Relaxed structures from a DFT study of the reaction GaCl(g) + NH2* → NH(GaHCl)* (insertion in a surface bond) at a surface Ga atom on otherwise H-covered GaN(0001)

They can include metastable forms and reference structures, such as a clean host or a free molecule. Learned potentials proposed many of the starting structures, and made any amorphous part.

A slab (B3ClF9Ga49H19N49), relaxed in r2SCAN+rVV10 with the first 45 atoms held:
130
Lattice="11.0051 0 0 -5.5026 9.5307 0 0 0 27.5" pbc="T T F"
F 3.091 1.156 6
F 8.459 2.099 6
F -0.544 3.099 6
F -2.412 4.332 6
F 2.956 5.276 6
F 4.958 6.276 6
F 3.091 7.509 6
F -2.546 8.453 6
F -0.544 9.453 6
B 3.668 0 6.457
B -1.834 3.177 6.457
B 3.668 6.354 6.457
H 9.171 0 6.987
H 0.917 1.588 6.987
H 6.42 1.588 6.987
H 3.668 3.177 6.987
H 0.917 4.765 6.987
H 6.42 4.765 6.987
H -1.834 6.354 6.987
H -4.585 7.942 6.987
H 0.917 7.942 6.987
N 3.668 0 7.997
N 9.171 0 7.997
N 0.917 1.588 7.997
N 6.42 1.588 7.997
N -1.834 3.177 7.997
N 3.668 3.177 7.997
N 0.917 4.765 7.997
N 6.42 4.765 7.997
N -1.834 6.354 7.997
N 3.668 6.354 7.997
N -4.585 7.942 7.997
N 0.917 7.942 7.997
Ga 1.834 0 8.635
Ga 7.337 0 8.635
Ga -0.917 1.588 8.635
Ga 4.586 1.588 8.635
Ga 1.834 3.177 8.635
Ga 7.337 3.177 8.635
Ga -0.917 4.765 8.635
Ga 4.585 4.765 8.635
Ga -3.668 6.354 8.635
Ga 1.834 6.354 8.635
Ga -0.917 7.942 8.635
Ga 4.585 7.942 8.635
N -0.914 1.586 10.583
N 4.588 1.593 10.576
N 1.831 3.175 10.566
N 7.334 3.179 10.581
N -0.917 4.77 10.583
N 4.59 4.765 10.581
N -3.667 6.355 10.569
N 1.83 6.354 10.582
N -0.914 7.934 10.573
N 4.59 7.947 10.582
N -3.677 9.529 10.573
N 1.834 9.528 10.565
Ga 9.17 0 11.224
Ga 0.921 1.582 11.231
Ga 6.422 1.587 11.22
Ga -1.833 3.178 11.227
Ga 3.666 3.178 11.218
Ga 0.916 4.764 11.223
Ga 6.423 4.769 11.227
Ga -1.835 6.358 11.235
Ga 3.668 6.357 11.224
Ga -4.581 7.944 11.236
Ga 0.911 7.943 11.23
Ga -1.838 9.524 11.21
N -1.839 9.521 13.146
N 9.166 0 13.163
N 0.928 1.581 13.169
N 6.426 1.58 13.154
N -1.833 3.177 13.199
N 3.657 3.181 13.152
N 0.916 4.761 13.162
N 6.425 4.77 13.17
N -1.84 6.363 13.172
N 3.669 6.359 13.194
N -4.573 7.942 13.173
N 0.908 7.949 13.166
Ga -0.895 1.56 13.803
Ga 4.578 1.578 13.769
Ga 1.827 3.173 13.834
Ga 7.308 3.171 13.798
Ga 4.597 4.743 13.789
Ga -0.906 4.799 13.807
Ga 1.799 6.359 13.798
Ga -0.924 7.951 13.847
Ga 4.61 7.973 13.805
Ga 1.833 9.524 13.839
Ga -3.665 6.359 13.861
Ga -3.653 9.527 13.85
N 4.585 1.605 15.669
N -0.901 1.563 15.767
N 1.828 3.175 15.759
N 7.317 3.171 15.787
N -0.902 4.785 15.772
N 4.596 4.757 15.772
N 7.335 6.348 15.778
N 1.806 6.353 15.761
N -0.919 7.939 15.772
N 4.596 7.972 15.768
N -3.66 9.524 15.78
N 1.832 9.527 15.763
Ga -1.821 3.174 16.042
Ga 3.661 6.372 16.031
Ga 6.384 1.557 16.384
Ga 3.659 3.155 16.355
Ga 3.681 -0.001 16.451
Ga 9.143 0.003 16.522
Ga 0.941 1.576 16.501
Ga 0.93 4.747 16.509
Ga 6.438 4.796 16.518
Ga -1.846 6.375 16.523
Ga -4.562 7.94 16.522
Ga 0.899 7.955 16.513
H 6.106 1.473 17.998
H 9.151 0.027 18.071
H 0.944 1.617 18.059
H 0.966 4.747 18.064
H 6.371 4.709 18.072
H -1.829 6.334 18.072
H 0.937 7.946 18.064
H 6.398 7.933 18.072
N 3.756 2.906 18.302
Ga 4.283 0.951 18.612
H 2.855 3.078 18.744
H 4.425 3.522 18.76
Cl 4.658 0.81 20.719

A slab (B3ClF9Ga49H19N49), relaxed in r2SCAN+rVV10 with the first 45 atoms held:
130
Lattice="11.0051 0 0 -5.5026 9.5307 0 0 0 27.5" pbc="T T F"
F 3.091 1.156 6
F 8.459 2.099 6
F -0.544 3.099 6
F -2.412 4.332 6
F 2.956 5.276 6
F 4.958 6.276 6
F 3.091 7.509 6
F -2.546 8.453 6
F -0.544 9.453 6
B 3.668 0 6.457
B -1.834 3.177 6.457
B 3.668 6.354 6.457
H 9.171 0 6.987
H 0.917 1.588 6.987
H 6.42 1.588 6.987
H 3.668 3.177 6.987
H 0.917 4.765 6.987
H 6.42 4.765 6.987
H -1.834 6.354 6.987
H -4.585 7.942 6.987
H 0.917 7.942 6.987
N 3.668 0 7.997
N 9.171 0 7.997
N 0.917 1.588 7.997
N 6.42 1.588 7.997
N -1.834 3.177 7.997
N 3.668 3.177 7.997
N 0.917 4.765 7.997
N 6.42 4.765 7.997
N -1.834 6.354 7.997
N 3.668 6.354 7.997
N -4.585 7.942 7.997
N 0.917 7.942 7.997
Ga 1.834 0 8.635
Ga 7.337 0 8.635
Ga -0.917 1.588 8.635
Ga 4.586 1.588 8.635
Ga 1.834 3.177 8.635
Ga 7.337 3.177 8.635
Ga -0.917 4.765 8.635
Ga 4.585 4.765 8.635
Ga -3.668 6.354 8.635
Ga 1.834 6.354 8.635
Ga -0.917 7.942 8.635
Ga 4.585 7.942 8.635
N 7.334 0 10.566
N -0.914 1.585 10.58
N 4.588 1.591 10.577
N 1.836 3.175 10.567
N 7.331 3.175 10.581
N -0.917 4.771 10.58
N 4.588 4.761 10.581
N -3.667 6.355 10.566
N 1.829 6.356 10.58
N -0.915 7.938 10.576
N 4.588 7.947 10.581
N -3.672 9.53 10.576
Ga 9.166 0.001 11.223
Ga 0.92 1.584 11.227
Ga 6.416 1.586 11.231
Ga -1.834 3.177 11.221
Ga 3.672 3.172 11.228
Ga 0.917 4.765 11.218
Ga 6.423 4.769 11.223
Ga -1.834 6.36 11.232
Ga 3.668 6.355 11.221
Ga -4.582 7.943 11.229
Ga 0.912 7.945 11.232
Ga -1.833 9.529 11.224
N 9.16 0.002 13.159
N 0.925 1.585 13.165
N 6.416 1.58 13.168
N -1.835 3.178 13.188
N 3.669 3.168 13.167
N 0.919 4.76 13.153
N 6.425 4.775 13.161
N -1.838 6.363 13.167
N 3.667 6.355 13.187
N -4.576 7.94 13.163
N 0.911 7.951 13.167
N -1.832 9.528 13.172
Ga -0.903 1.563 13.792
Ga 4.588 1.58 13.834
Ga 1.834 3.177 13.823
Ga 7.305 3.175 13.796
Ga 4.601 4.742 13.789
Ga -0.905 4.796 13.796
Ga 1.8 6.358 13.794
Ga -0.917 7.94 13.846
Ga 4.604 7.972 13.793
Ga -3.665 9.524 13.829
Ga -3.665 6.359 13.856
Ga 1.83 9.53 13.856
N 1.834 3.178 15.743
N 4.59 7.969 15.75
N 7.334 0.001 15.771
N 4.592 1.59 15.777
N 10.096 1.568 15.763
N 7.314 3.184 15.755
N -0.898 4.783 15.756
N 4.597 4.752 15.763
N 1.806 6.347 15.754
N -3.668 6.357 15.769
N -0.911 7.929 15.779
N -3.679 9.522 15.764
Ga -1.836 3.183 16.028
Ga 3.663 6.366 16.014
Ga 0.936 1.589 16.43
Ga 3.652 3.162 16.407
Ga -1.837 9.517 16.354
Ga 6.429 1.573 16.508
Ga 0.926 4.746 16.494
Ga 6.442 4.793 16.51
Ga -1.848 6.362 16.523
Ga -4.579 7.93 16.515
Ga 0.914 7.958 16.522
Ga 3.638 9.526 16.518
H 0.967 1.66 18.032
H 9.202 0.012 18.066
H 6.453 1.656 18.059
H 0.957 4.716 18.052
H 6.39 4.739 18.061
H -1.826 6.266 18.067
H 0.981 7.895 18.067
H 6.339 7.929 18.061
N 3.597 3.166 18.348
Cl -1.877 9.517 18.606
H 4.51 2.85 18.679
H 3.506 4.12 18.692
Ga 2.208 2.023 19.579
